Relaxed crystal structures

CuIn2PS2 (I-4m2), relaxed in r2SCAN+rVV10:
{"group": "I-4m2", "cell": {"a": 4.025, "c": 16.622}, "sites": [["Cu", "2a", 0, 0, 0], ["In", "4e", 0, 0, 0.3411], ["P", "2c", 0, 0.5, 0.25], ["S", "4f", 0, 0.5, 0.5695]]}

CuIn3Sb2Te2 (Cmm2), relaxed in r2SCAN+rVV10:
{"group": "Cmm2", "cell": {"a": 9.036, "b": 9.065, "c": 6.325}, "sites": [["Cu", "2a", 0, 0, 0], ["In", "2b", 0, 0.5, -0.0516], ["In", "4c", 0.25, 0.25, 0.5006], ["Te", "4d", 0.2409, 0, 0.2202], ["Sb", "4e", 0, 0.2229, 0.7569]]}
